Relaxed point defects in AgMnO4 (P21/c)

Each is one defect in a periodic cell, named by the atoms that it adds and removes. Nearby atoms may have rearranged, and its site needn't be the most stable one. Unless it was free, the lattice is the bulk crystal's, which may come from another functional.

Ag in place of one O atom (Ag17Mn16O63, charge +1), loosely relaxed in r2SCAN:
96
Lattice="-11.1362 0 -0.1187 -5.194 8.2693 6.9628 5.194 8.2693 -6.9628" pbc="T T T"
O -0.35 10.583 -4.96
Ag -7.253 8.425 -4.762
O -5.954 10.725 -4.828
O -5.336 7.321 -4.698
O 0.199 7.305 -4.654
Ag -1.61 8.628 -4.625
Mn 1.208 10.825 -4.629
Mn -4.339 10.91 -4.573
O 1.931 9.425 -4.187
O -3.645 9.491 -4.182
O -7.182 4.642 -3.717
O -1.595 4.619 -3.654
Ag -7.42 11.771 -3.514
O 1.389 11.903 -3.417
O -4.119 11.967 -3.387
O -2.348 7.077 -2.984
O -7.896 7.073 -2.927
Mn -7.15 5.681 -2.496
Mn -1.62 5.704 -2.476
Ag -4.311 7.915 -2.463
Ag 1.212 7.886 -2.418
O -6.098 9.161 -2.402
O -0.59 9.176 -2.384
O -5.618 5.969 -2.071
O -0.114 6.01 -1.986
O -8.361 10.269 -1.702
O -8.519 1.839 -1.577
O -2.919 1.885 -1.518
O -2.907 10.083 -1.514
Ag -9.774 3.811 -1.205
Ag -4.293 3.835 -1.202
O -7.939 5.06 -1.21
O -2.485 5.129 -1.217
O -2.312 13.363 -1.16
Mn -6.996 1.521 -1.14
Mn -1.394 1.588 -1.087
Mn -6.894 9.819 -1.144
Mn -1.379 9.778 -1.09
Ag -9.777 12.046 -1.105
Ag -4.104 12.051 -1.102
O -7.957 13.377 -1.063
O -6.238 2.898 -0.697
O -6.092 11.17 -0.685
O -0.646 2.974 -0.623
O -0.638 11.161 -0.635
O -9.744 7.769 -0.256
O -4.145 7.683 -0.184
O -9.758 16.021 -0.234
O -4.236 16.012 -0.198
O -6.993 0.479 0.081
O -1.359 0.527 0.117
O -1.36 8.72 0.115
O -7.01 8.785 0.069
O -10.53 5.355 0.52
O -10.539 13.606 0.51
O -4.969 5.298 0.606
O -4.907 13.571 0.583
Ag -1.456 4.541 0.864
O -3.23 3.128 1.009
O -8.832 3.194 1.031
Ag -6.977 4.442 1.025
Mn -9.756 6.727 0.965
Mn -4.183 6.658 1.048
O -8.734 11.417 1.026
Mn -9.752 14.965 0.971
Mn -4.192 14.972 1.023
O -3.184 11.459 1.11
Ag -6.848 12.607 1.102
Ag -1.369 12.724 1.096
O -8.239 6.391 1.404
O -8.24 14.613 1.39
O -2.671 6.298 1.521
O -2.656 14.703 1.457
O -11.068 10.533 1.88
O -5.511 10.537 1.962
O -10.537 7.361 2.241
O -4.969 7.33 2.305
Ag -12.351 8.642 2.278
Ag -6.8 8.579 2.328
Mn -9.542 10.83 2.318
Mn -3.983 10.847 2.396
O -8.798 9.453 2.788
O -3.226 9.472 2.845
O -6.743 4.668 3.293
O -9.524 11.898 3.513
O -3.973 11.9 3.606
O -13.184 6.95 3.886
O -7.5 7.086 4.067
Mn -6.729 5.714 4.509
Ag -9.488 7.997 4.523
O -11.409 9.147 4.539
Ag -3.956 8.016 4.586
O -5.787 9.268 4.588
Mn -12.363 5.826 4.691
O -10.775 5.907 4.763
O -5.207 6.035 4.928

Ag in place of one O atom (Ag17Mn16O63, charge +3), relaxed in r2SCAN:
96
Lattice="-11.1362 0 -0.1187 -5.194 8.2693 6.9628 5.194 8.2693 -6.9628" pbc="T T T"
O -5.869 10.42 -5.023
O -5.298 7.2 -4.859
O -0.27 10.522 -4.898
Ag -7.136 8.473 -4.743
Ag -1.551 8.559 -4.556
Mn -4.342 10.727 -4.609
O 0.249 7.27 -4.495
Mn 1.257 10.823 -4.497
O -3.581 9.339 -4.204
O 2.027 9.441 -4.129
O -7.208 4.649 -3.682
O -1.594 4.553 -3.489
O -4.291 11.749 -3.375
O 1.313 11.828 -3.209
O -7.896 7.101 -2.966
O -2.381 7.01 -2.909
Mn -7.164 5.717 -2.491
Mn -1.595 5.689 -2.365
Ag -4.315 7.95 -2.415
O -6.121 9.201 -2.399
Ag 1.26 7.965 -2.341
O -0.643 9.124 -2.242
O -5.632 6.018 -2.088
O -0.08 6.053 -1.969
O -8.493 10.018 -1.593
O -8.467 1.951 -1.529
O -3.008 9.997 -1.45
O -2.987 1.91 -1.395
Ag -9.76 3.846 -1.18
O -7.968 5.15 -1.182
O -2.519 13.375 -1.171
Mn -6.938 1.608 -1.101
Mn -1.427 1.577 -1.08
Ag -4.24 3.927 -1.131
Mn -6.941 9.834 -1.148
Ag -4.253 12.047 -1.107
O -2.376 5.136 -1.025
Mn -1.474 9.777 -1.001
Ag -9.722 11.756 -0.969
O -6.293 11.295 -0.774
O -6.17 2.978 -0.66
O -0.626 2.935 -0.632
O -0.801 11.215 -0.636
O -9.592 15.836 -0.377
O -4.106 7.672 -0.163
O -9.785 7.751 -0.202
O -4.199 16.178 0.033
O -1.327 0.477 0.076
O -6.913 0.564 0.107
O -6.869 8.838 0.108
O -1.413 8.809 0.285
O -10.599 5.285 0.389
O -10.454 13.455 0.389
O -5.069 5.321 0.565
O -4.97 13.692 0.557
Mn -9.821 6.627 0.921
Mn -9.672 14.816 0.866
Ag -1.386 4.478 1.007
O -8.771 3.118 1.069
Ag -6.981 4.384 1.091
Mn -4.285 6.664 1.061
O -8.625 11.425 1.088
O -3.249 11.487 1.128
Ag -1.382 12.736 1.092
Mn -4.181 15.006 1.128
O -3.189 3.244 1.193
Ag -6.789 12.629 1.207
O -8.173 14.443 1.335
O -8.385 6.241 1.49
O -2.651 14.642 1.499
O -2.843 6.238 1.709
O -11.033 10.778 1.864
O -5.611 10.679 1.966
O -10.895 7.136 2.229
O -5.15 7.347 2.254
Ag -6.869 8.68 2.363
Ag -12.363 9.118 2.383
Mn -9.496 10.885 2.364
Mn -4.068 10.899 2.404
O -8.919 9.408 2.784
O -3.401 9.455 2.84
O -11.864 4.757 2.992
O -6.827 4.622 3.346
Mn -11.519 6.22 3.568
O -9.404 11.908 3.589
O -3.994 11.92 3.634
Ag -3.564 5.72 3.959
O -7.689 7.049 3.965
O -12.867 6.94 4.115
Mn -6.92 5.719 4.515
O -11.382 9.252 4.533
O -5.938 9.274 4.52
O -10.371 6.196 4.683
Ag -9.348 8.263 4.823
Ag -3.866 8.455 4.756
O -5.431 6.13 5.007

Ag in place of one O atom (Ag17Mn16O63, charge -1, atomic moments summing to 1.9 μB), loosely relaxed in r2SCAN:
96
Lattice="-11.1362 0 -0.1187 -5.194 8.2693 6.9628 5.194 8.2693 -6.9628" pbc="T T T"
O -0.377 10.623 -4.97
O -5.97 10.722 -4.855
O -5.358 7.311 -4.687
O 0.182 7.298 -4.651
Ag -7.235 8.482 -4.747
Ag -1.613 8.641 -4.63
Mn 1.2 10.828 -4.648
Mn -4.347 10.892 -4.593
O 1.913 9.416 -4.19
O -3.658 9.466 -4.186
O -7.203 4.632 -3.708
O -1.617 4.632 -3.655
Ag -7.408 11.799 -3.493
O 1.411 11.926 -3.449
O -4.132 11.957 -3.406
O -2.328 7.102 -2.961
O -7.887 7.076 -2.929
Mn -7.149 5.681 -2.493
Mn -1.604 5.718 -2.471
Ag -4.311 7.923 -2.45
Ag 1.229 7.914 -2.41
O -6.107 9.184 -2.42
O -0.575 9.211 -2.389
O -5.607 5.956 -2.078
O -0.083 6.003 -1.998
O -8.403 10.231 -1.687
O -8.522 1.836 -1.599
O -2.916 1.888 -1.547
O -2.907 10.093 -1.52
Mn -6.995 1.527 -1.164
Ag -9.773 3.827 -1.213
Ag -4.28 3.854 -1.216
O -7.942 5.086 -1.195
O -2.464 5.157 -1.197
Mn -1.394 1.593 -1.099
Mn -6.915 9.811 -1.145
Mn -1.374 9.801 -1.096
Ag -9.764 12.071 -1.129
Ag -4.138 12.06 -1.118
O -2.338 13.379 -1.139
O -7.941 13.382 -1.041
O -6.236 2.907 -0.731
O -6.134 11.186 -0.699
O -0.645 2.979 -0.641
O -0.635 11.189 -0.64
O -9.735 7.747 -0.249
O -4.162 7.695 -0.174
O -9.757 16.021 -0.214
O -4.234 16.017 -0.191
O -6.979 0.489 0.061
O -1.363 0.534 0.109
O -1.347 8.736 0.107
O -7.007 8.766 0.07
O -10.524 5.332 0.529
O -10.524 13.59 0.536
O -4.951 5.286 0.605
O -4.903 13.572 0.59
Ag -1.458 4.525 0.894
O -3.223 3.095 0.972
O -8.816 3.154 1.006
Mn -9.745 6.703 0.972
O -8.726 11.382 1.023
Mn -9.752 14.961 0.992
Mn -4.191 14.975 1.033
Ag -6.947 4.393 1.053
Mn -4.181 6.659 1.053
O -3.185 11.443 1.094
Ag -6.865 12.627 1.092
Ag -1.375 12.726 1.1
O -8.23 6.364 1.416
O -8.24 14.632 1.434
O -2.661 6.318 1.516
O -2.655 14.711 1.478
O -11.076 10.517 1.871
O -5.525 10.552 1.957
O -10.537 7.334 2.244
O -4.982 7.304 2.318
Ag -12.365 8.613 2.27
Ag -6.802 8.574 2.322
Mn -9.548 10.812 2.313
Mn -3.99 10.843 2.385
O -8.807 9.431 2.79
O -3.246 9.456 2.827
O -6.743 4.663 3.324
O -9.524 11.891 3.502
O -3.959 11.897 3.597
O -13.181 6.983 3.917
O -7.492 7.093 4.08
Mn -6.734 5.716 4.533
Ag -9.5 7.964 4.523
O -11.402 9.154 4.518
Ag -3.962 8.007 4.601
O -5.776 9.268 4.581
Mn -12.34 5.839 4.692
O -10.738 5.867 4.778
O -5.21 6.026 4.966

Ag in place of one O atom (Ag17Mn16O63, charge +2, atomic moments summing to 1 μB), loosely relaxed in r2SCAN:
96
Lattice="-11.1362 0 -0.1187 -5.194 8.2693 6.9628 5.194 8.2693 -6.9628" pbc="T T T"
O -5.883 10.407 -5.021
O -0.271 10.533 -4.896
O -5.301 7.187 -4.83
Ag -7.145 8.463 -4.746
Ag -1.55 8.568 -4.558
Mn -4.356 10.724 -4.613
O 0.248 7.274 -4.492
Mn 1.258 10.832 -4.504
O -3.589 9.339 -4.208
O 2.026 9.452 -4.122
O -7.189 4.653 -3.693
O -1.6 4.56 -3.485
O -4.307 11.746 -3.38
O 1.319 11.849 -3.228
O -7.888 7.099 -2.965
O -2.377 7.02 -2.901
Mn -7.15 5.718 -2.497
Mn -1.595 5.695 -2.36
Ag -4.314 7.965 -2.408
O -6.132 9.203 -2.403
Ag 1.265 7.974 -2.332
O -0.649 9.135 -2.255
O -5.618 6.02 -2.091
O -0.078 6.056 -1.964
O -8.499 10.034 -1.597
O -8.484 1.924 -1.524
O -3.016 10.003 -1.461
O -2.975 1.906 -1.415
Ag -9.75 3.841 -1.2
O -7.951 5.143 -1.194
O -2.501 13.393 -1.152
Mn -6.943 1.611 -1.095
Mn -1.418 1.573 -1.088
Ag -4.246 3.923 -1.134
Mn -6.95 9.837 -1.15
Ag -4.246 12.054 -1.12
O -2.377 5.144 -1.022
Mn -1.482 9.779 -1.012
Ag -9.73 11.778 -0.982
O -6.293 11.291 -0.772
O -6.203 2.997 -0.65
O -0.62 2.932 -0.646
O -0.804 11.213 -0.638
O -9.604 15.836 -0.342
O -4.117 7.678 -0.16
O -9.796 7.779 -0.171
O -4.198 16.169 0.035
O -1.324 0.475 0.072
O -6.902 0.557 0.108
O -6.884 8.839 0.105
O -1.426 8.807 0.269
O -10.592 5.3 0.377
O -10.459 13.447 0.411
O -5.077 5.318 0.568
O -4.963 13.685 0.576
Mn -9.826 6.638 0.94
Mn -9.674 14.807 0.892
Ag -1.366 4.459 0.994
O -8.794 3.117 1.062
Ag -6.997 4.385 1.098
Mn -4.296 6.665 1.062
O -8.653 11.421 1.078
O -3.26 11.493 1.102
Ag -1.386 12.724 1.095
Mn -4.177 15.004 1.135
O -3.188 3.237 1.177
Ag -6.788 12.606 1.217
O -8.176 14.434 1.358
O -8.385 6.246 1.5
O -2.646 14.651 1.511
O -2.857 6.246 1.697
O -11.057 10.742 1.871
O -5.622 10.687 1.957
O -10.882 7.149 2.245
O -5.161 7.343 2.26
Ag -6.874 8.674 2.362
Ag -12.373 9.043 2.395
Mn -9.518 10.875 2.356
Mn -4.072 10.904 2.383
O -8.918 9.408 2.78
O -3.404 9.464 2.807
O -11.891 4.735 2.961
O -6.847 4.613 3.353
Mn -11.5 6.175 3.586
O -9.425 11.906 3.577
O -3.981 11.926 3.613
Ag -3.511 5.741 3.972
O -7.644 7.054 3.988
O -12.858 6.99 4.065
Mn -6.896 5.711 4.524
O -11.368 9.288 4.549
O -5.915 9.265 4.52
O -10.36 6.178 4.712
Ag -9.322 8.3 4.825
Ag -3.826 8.454 4.766
O -5.391 6.083 5.001

Mn in place of one O atom (Ag16Mn17O63, charge +1), loosely relaxed in r2SCAN:
96
Lattice="-11.1362 0 -0.1187 -5.194 8.2693 6.9628 5.194 8.2693 -6.9628" pbc="T T T"
O -5.831 10.411 -5.13
O -0.293 10.504 -4.931
O -5.203 7.203 -4.788
Ag -7.137 8.479 -4.731
Mn -4.307 10.743 -4.722
O 0.251 7.264 -4.538
Mn 1.231 10.813 -4.48
Ag -1.44 8.686 -4.402
O -3.532 9.37 -4.283
O 1.991 9.425 -4.095
O -7.276 4.629 -3.661
O -1.546 4.575 -3.595
O -4.284 11.787 -3.511
O 1.252 11.813 -3.216
O -2.334 7.033 -3.034
O -7.893 7.103 -2.936
Mn -7.172 5.708 -2.478
Mn -1.56 5.706 -2.46
Ag -4.321 7.918 -2.514
O -6.115 9.237 -2.527
Ag 1.307 7.989 -2.168
O -0.61 9.123 -2.172
O -5.619 5.974 -2.117
O -0.046 6.052 -2.006
O -8.445 2.066 -1.698
O -8.486 9.971 -1.606
O -2.992 10.076 -1.527
O -3.002 1.918 -1.395
Mn -6.948 1.719 -1.238
Ag -9.839 3.944 -1.211
Ag -4.207 3.935 -1.194
O -2.387 5.173 -1.158
Mn -6.915 9.807 -1.228
Ag -4.175 12.037 -1.184
O -2.336 13.334 -1.195
Mn -1.435 1.618 -1.085
O -7.948 5.162 -1.142
Ag -9.744 11.811 -1.111
Mn -1.497 9.789 -0.976
O -6.275 11.262 -0.813
O -6.114 2.984 -0.659
O -0.683 2.996 -0.615
O -0.779 11.186 -0.565
Mn -7.96 15.605 -0.516
O -9.675 15.969 -0.488
O -4.117 7.669 -0.26
O -4.29 16.127 -0.05
O -7.044 0.473 -0.031
O -10.086 7.795 0.042
O -6.778 8.757 -0.02
O -1.31 0.508 0.067
O -1.558 8.808 0.297
O -10.589 13.459 0.37
O -4.96 5.293 0.546
O -10.667 5.267 0.572
O -4.921 13.636 0.577
O -8.046 14.445 0.811
Mn -9.802 14.8 0.828
O -8.731 3.115 0.953
Ag -7.016 4.554 1.005
Mn -4.208 6.673 0.992
O -8.719 11.443 0.972
Ag -1.396 4.371 1.134
O -3.258 11.403 1.135
Ag -1.463 12.717 1.116
Mn -4.181 15.001 1.091
O -3.193 3.214 1.215
Mn -10.007 6.653 1.16
Ag -6.728 12.447 1.163
O -2.626 14.716 1.441
O -8.501 6.377 1.642
O -2.739 6.354 1.573
O -11.088 10.74 1.859
O -5.598 10.509 1.956
O -5.102 7.338 2.192
Ag -6.973 8.496 2.202
Mn -9.535 10.871 2.28
Ag -12.36 8.955 2.375
Mn -4.076 10.821 2.418
O -11.046 7.079 2.533
O -8.929 9.395 2.672
O -3.341 9.438 2.916
O -12.199 4.708 3.176
O -6.791 4.69 3.245
O -9.387 11.89 3.506
O -4.074 11.892 3.607
Mn -11.517 5.983 3.886
O -7.518 7.105 4.076
Ag -4.199 7.875 4.271
O -11.332 9.328 4.437
Mn -6.769 5.71 4.486
O -5.924 9.368 4.519
Ag -9.35 8.261 4.711
O -10.189 5.833 4.762
O -5.235 6.025 4.895
O -12.739 6.754 4.887

Mn in place of one O atom (Ag16Mn17O63, charge +3, atomic moments summing to 1.9 μB), loosely relaxed in r2SCAN:
96
Lattice="-11.1362 0 -0.1187 -5.194 8.2693 6.9628 5.194 8.2693 -6.9628" pbc="T T T"
O -0.359 10.586 -5.022
O -5.222 7.545 -4.793
Ag -7.172 8.611 -4.73
Mn 1.172 10.852 -4.59
O 0.019 7.12 -4.48
Ag -1.618 8.879 -4.499
O 1.946 9.452 -4.233
O -3.535 10.199 -3.878
O -7.126 4.678 -3.819
O -1.464 4.722 -3.729
O 1.226 11.844 -3.335
O -2.48 7.298 -3.206
O -7.954 7.063 -3.023
Mn -1.564 5.996 -2.769
Mn -7.17 5.699 -2.589
Ag -4.43 7.983 -2.59
Ag 1.273 8.063 -2.507
O -6.26 9.192 -2.524
O -0.521 9.348 -2.403
O -5.669 6.058 -2.127
O -5.692 14.168 -1.924
O -0.188 6.499 -1.768
O -2.89 1.785 -1.498
O -8.561 10.012 -1.523
O -2.34 13.153 -1.368
Ag -9.726 3.665 -1.344
O -7.964 5.026 -1.327
O -2.331 5.485 -1.287
O -2.816 10.048 -1.339
Mn -6.994 9.77 -1.184
Ag -9.809 12.054 -1.156
Mn -6.895 1.548 -1.063
Mn -1.332 1.546 -1.126
Ag -4.032 3.821 -1.148
Ag -4.206 11.997 -1.079
O -8.065 13.362 -1.146
Mn -1.269 9.761 -1.012
O -6.254 11.17 -0.773
O -6.135 2.948 -0.693
O -0.63 2.98 -0.746
O -0.548 11.099 -0.447
O -9.698 16.058 -0.376
O -4.19 7.872 -0.267
Mn -1.191 6.551 -0.195
O -6.867 8.714 0.015
O -4.401 16.029 0.016
O -1.234 0.546 0.124
O -1.088 8.486 0.063
O -7.022 0.605 0.229
O -4.845 5.416 0.437
O -10.589 13.721 0.498
O -5.003 13.519 0.61
O -10.921 5.644 0.715
O -8.7 3.213 0.768
Ag -6.872 4.568 0.771
Mn -4.111 6.786 0.9
Mn -9.731 15.059 0.877
Ag -6.968 12.653 1.002
Ag -1.413 12.834 1
O -3.285 3.236 1.058
O -3.104 11.434 1.076
O -8.828 11.491 1.06
O -8.32 6.355 1.191
O -2.484 6.468 1.238
Mn -4.335 14.904 1.154
Ag -1.348 4.064 1.303
O -8.24 14.643 1.285
O -2.795 14.627 1.534
O -10.989 2.475 1.842
Mn -9.74 6.066 1.871
O -5.409 10.462 1.891
O -11.029 10.427 2.042
Mn -9.498 2.99 2.158
O -4.832 7.337 2.243
Ag -6.721 8.571 2.303
Mn -9.503 10.837 2.394
Mn -3.903 10.814 2.351
Ag -12.182 8.603 2.551
O -10.348 7.298 2.734
O -8.659 9.508 2.807
O -3.124 9.462 2.841
O -9.567 4.564 2.852
O -6.714 4.658 3.063
O -12.385 4.515 3.402
O -3.943 11.905 3.53
O -9.474 11.902 3.596
O -13.077 7.009 3.977
O -7.514 7.003 3.986
Mn -6.745 5.606 4.362
Ag -3.972 7.853 4.453
O -5.768 9.173 4.545
Mn -12.39 5.634 4.552
O -11.222 9.083 4.736
O -5.239 5.925 4.841
Ag -9.312 8.029 4.752
O -13.556 10.095 5.3

Mn in place of one O atom (Ag16Mn17O63, charge +5, atomic moments summing to 3.9 μB), loosely relaxed in r2SCAN:
96
Lattice="-11.1362 0 -0.1187 -5.194 8.2693 6.9628 5.194 8.2693 -6.9628" pbc="T T T"
O -5.237 7.526 -4.794
Ag -7.12 8.674 -4.698
Mn 1.229 10.897 -4.589
Ag -1.52 9.037 -4.465
O -0.047 6.92 -4.386
O 1.984 9.481 -4.22
O -3.581 10.306 -3.862
O -7.108 4.666 -3.798
O -1.545 4.746 -3.758
O -2.439 7.399 -3.411
O 1.289 11.89 -3.339
O -7.968 7.068 -3.073
Mn -1.401 6.153 -2.989
Mn -7.174 5.714 -2.595
Ag -4.351 7.984 -2.625
Ag 1.313 8.093 -2.511
O -6.223 9.152 -2.502
O -0.466 9.317 -2.447
O -5.685 6.099 -2.138
O -5.711 14.224 -1.917
O -0.086 6.505 -1.818
O -8.339 1.805 -1.614
O -2.904 1.759 -1.467
O -8.536 9.984 -1.521
Ag -9.714 3.632 -1.352
O -2.334 5.785 -1.446
O -2.797 9.956 -1.376
O -2.364 13.083 -1.407
O -7.968 5.052 -1.33
Ag -3.996 3.822 -1.155
Mn -6.973 9.733 -1.169
O -8.058 13.327 -1.161
Mn -1.338 1.56 -1.101
Ag -4.184 11.913 -1.058
Ag -9.805 12.024 -1.147
Mn -6.892 1.536 -0.971
Mn -1.245 9.706 -1.042
O -0.662 3.017 -0.766
O -6.239 11.138 -0.753
O -6.145 2.938 -0.615
O -0.545 11.052 -0.463
O -9.763 16.033 -0.382
Mn -1.163 6.541 -0.309
O -4.207 7.866 -0.291
O -1.044 8.389 0.01
O -6.857 8.683 0.03
O -4.434 15.953 0.137
O -1.209 0.589 0.169
O -7.055 0.608 0.337
O -4.845 5.403 0.374
O -10.651 13.687 0.484
O -5.071 13.424 0.586
O -10.955 5.774 0.689
O -8.731 3.293 0.762
Ag -6.903 4.646 0.753
Mn -4.104 6.765 0.853
Mn -9.782 15.025 0.862
O -3.243 3.26 1.044
Ag -6.989 12.577 1.024
Ag -1.385 12.689 1.046
O -2.472 6.415 1.132
O -3.097 11.364 1.098
O -8.861 11.488 1.073
O -8.332 6.447 1.183
O -8.292 14.589 1.23
Mn -4.38 14.765 1.206
Ag -1.349 4.174 1.275
O -2.852 14.441 1.558
O -11.023 2.569 1.842
O -5.508 2.394 1.946
Mn -9.754 6.161 1.86
O -5.401 10.407 1.931
O -11.053 10.4 2.051
Mn -9.53 3.082 2.154
O -4.808 7.297 2.211
Ag -6.725 8.54 2.333
Mn -9.521 10.82 2.413
Mn -3.897 10.766 2.387
Ag -12.165 8.628 2.669
O -9.594 4.667 2.833
O -10.339 7.38 2.759
O -8.664 9.505 2.82
O -3.116 9.418 2.909
O -6.721 4.685 3.03
O -12.36 4.574 3.38
O -3.939 11.884 3.54
O -9.499 11.876 3.619
O -13.117 7.038 3.992
O -7.57 6.993 4.006
Mn -6.781 5.591 4.356
Ag -4.01 7.831 4.461
Mn -12.398 5.658 4.556
O -5.772 9.162 4.58
O -5.285 5.926 4.845
Ag -9.331 7.979 4.849
O -11.193 9.052 4.85

Mn in place of one O atom (Ag16Mn17O63, charge -1, atomic moments summing to 3.9 μB), loosely relaxed in r2SCAN:
96
Lattice="-11.1362 0 -0.1187 -5.194 8.2693 6.9628 5.194 8.2693 -6.9628" pbc="T T T"
O -5.288 7.095 -4.887
Ag -7.123 8.279 -4.822
O -6.203 10.635 -4.823
Mn 1.603 10.732 -4.564
O 0.112 7.208 -4.521
Ag -1.592 8.74 -4.469
Mn -4.458 10.722 -4.519
O 1.986 9.154 -4.411
O 0.011 10.953 -4.404
O -3.777 9.249 -4.164
O -7.094 4.642 -3.652
O -1.594 4.602 -3.576
O 2.483 11.514 -3.34
Mn -6.711 11.396 -3.167
O -4.854 11.552 -3.017
O -2.451 7.022 -2.948
O -7.914 7.064 -2.948
Mn -7.108 5.732 -2.467
O -6.77 9.612 -2.514
Mn -1.65 5.717 -2.427
Ag 1.207 8.003 -2.38
Ag -4.473 8.14 -2.313
O -0.786 9.129 -2.279
O -5.596 6.142 -2.074
O -0.154 6.1 -1.965
Ag -10.001 12.057 -1.58
O -8.431 1.91 -1.431
O -3.106 10.042 -1.399
O -9.167 9.959 -1.312
O -6.964 11.717 -1.28
Mn -1.278 1.509 -1.165
O -7.869 5.133 -1.153
Ag -9.674 3.813 -1.142
Ag -4.22 3.784 -1.103
O -2.447 5.115 -1.127
Mn -6.914 1.604 -0.963
Mn -1.555 9.778 -0.993
Mn -7.545 10.051 -1.011
O -2.316 13.48 -0.999
Ag -4.187 12.074 -0.947
O -0.578 2.917 -0.719
O -0.837 11.198 -0.651
O -6.181 2.984 -0.474
O -9.687 15.837 -0.414
O -9.878 7.723 -0.211
O -4.256 7.737 -0.134
O -1.183 0.43 0.02
O -4.143 16.164 0.081
O -6.947 9.111 0.167
O -6.888 0.547 0.252
O -1.479 8.809 0.283
O -10.391 13.393 0.335
O -10.525 5.269 0.442
O -4.969 13.674 0.507
O -5.042 5.312 0.622
Mn -9.658 14.783 0.801
Ag -1.378 4.463 0.883
O -3.084 3.089 0.966
Mn -9.824 6.667 0.981
Mn -4.245 6.671 1.064
O -8.555 11.335 1.1
Ag -6.8 12.632 1.097
O -8.831 3.223 1.249
Ag -6.994 4.458 1.168
O -3.2 11.545 1.166
Ag -1.279 12.695 1.153
O -8.129 14.472 1.209
Mn -4.214 14.977 1.157
O -2.74 6.297 1.49
O -8.334 6.392 1.539
O -2.718 14.573 1.614
O -11.008 10.679 1.832
O -5.568 10.745 1.971
O -10.86 7.221 2.263
Ag -6.851 8.558 2.309
Mn -9.471 10.8 2.34
O -5.003 7.322 2.362
Mn -4.034 10.966 2.446
Ag -12.365 9.047 2.474
O -8.886 9.328 2.76
O -11.919 4.803 2.946
O -3.358 9.553 2.886
O -7.233 4.505 3.444
Mn -11.637 6.348 3.633
O -9.4 11.801 3.596
O -3.973 12.01 3.665
O -13.003 7.197 4.011
O -7.372 7.07 4.119
Mn -6.817 5.596 4.547
Ag -3.977 7.762 4.457
O -5.7 9.217 4.479
O -5.19 5.623 4.71
O -11.279 9.32 4.704
O -10.478 6.293 4.785
Ag -9.263 8.182 4.822
O -8.033 10.032 5.414

Mn in place of one O atom (Ag16Mn17O63, charge +2, atomic moments summing to 4.8 μB), loosely relaxed in r2SCAN:
96
Lattice="-11.1362 0 -0.1187 -5.194 8.2693 6.9628 5.194 8.2693 -6.9628" pbc="T T T"
O -5.223 7.533 -4.791
Ag -7.146 8.655 -4.734
Mn 1.186 10.871 -4.607
O 0 7.141 -4.491
Ag -1.609 8.907 -4.51
O 1.949 9.465 -4.248
O -3.494 10.131 -3.893
O -7.097 4.698 -3.834
O -1.481 4.731 -3.742
O 1.24 11.863 -3.351
O -2.483 7.32 -3.228
O -7.944 7.092 -3.064
Mn -1.571 6.015 -2.791
Mn -7.16 5.731 -2.611
Ag -4.409 8.038 -2.593
Ag 1.279 8.073 -2.514
O -6.261 9.19 -2.501
O -0.519 9.352 -2.397
O -5.664 6.096 -2.131
O -5.696 14.172 -1.913
O -0.195 6.501 -1.786
O -2.904 1.787 -1.517
O -8.568 10.022 -1.526
O -7.973 5.071 -1.366
Ag -9.72 3.682 -1.327
O -2.353 5.516 -1.305
O -2.816 10.034 -1.32
O -2.337 13.173 -1.283
Ag -4.04 3.835 -1.153
Mn -7.004 9.775 -1.172
Ag -9.822 12.06 -1.164
Mn -1.347 1.545 -1.141
Mn -6.893 1.569 -1.083
Ag -4.211 12 -1.101
O -8.071 13.364 -1.148
Mn -1.268 9.75 -1
O -0.642 2.974 -0.758
O -6.254 11.173 -0.766
O -6.145 2.976 -0.71
O -0.547 11.086 -0.43
O -9.707 16.062 -0.37
O -4.211 7.852 -0.251
Mn -1.192 6.532 -0.207
O -6.889 8.721 0.03
O -4.404 16.04 0.005
O -1.256 0.542 0.109
O -1.084 8.466 0.062
O -7.02 0.623 0.208
O -4.864 5.394 0.462
O -10.582 13.716 0.507
O -5.011 13.53 0.607
O -10.902 5.629 0.66
O -8.723 3.216 0.761
Ag -6.896 4.551 0.796
Mn -4.118 6.763 0.911
Mn -9.729 15.058 0.88
O -3.259 3.248 1.046
Ag -6.966 12.654 0.994
Ag -1.425 12.843 1.005
O -3.125 11.439 1.078
O -8.822 11.49 1.051
Mn -4.345 14.917 1.147
O -8.253 6.303 1.246
O -2.483 6.445 1.229
Ag -1.303 4.048 1.29
O -8.234 14.649 1.28
O -2.81 14.639 1.538
O -5.538 2.34 1.919
O -11.03 2.424 1.917
Mn -9.728 6.012 1.857
O -5.42 10.448 1.9
O -11.022 10.426 2.034
Mn -9.513 2.943 2.174
O -4.824 7.314 2.266
Ag -6.739 8.517 2.302
Mn -9.498 10.837 2.387
Mn -3.914 10.806 2.353
Ag -12.165 8.592 2.545
O -10.314 7.271 2.713
O -8.654 9.51 2.8
O -3.125 9.455 2.825
O -9.597 4.54 2.87
O -6.709 4.611 3.165
O -12.39 4.535 3.395
O -3.948 11.887 3.543
O -9.471 11.903 3.589
O -13.075 7.025 3.992
O -7.499 6.983 4.018
Mn -6.734 5.594 4.428
Ag -3.97 7.864 4.46
O -5.778 9.172 4.531
Mn -12.392 5.643 4.553
Ag -9.323 7.996 4.741
O -11.207 9.109 4.721
O -5.223 5.918 4.891
O -13.551 10.105 5.267
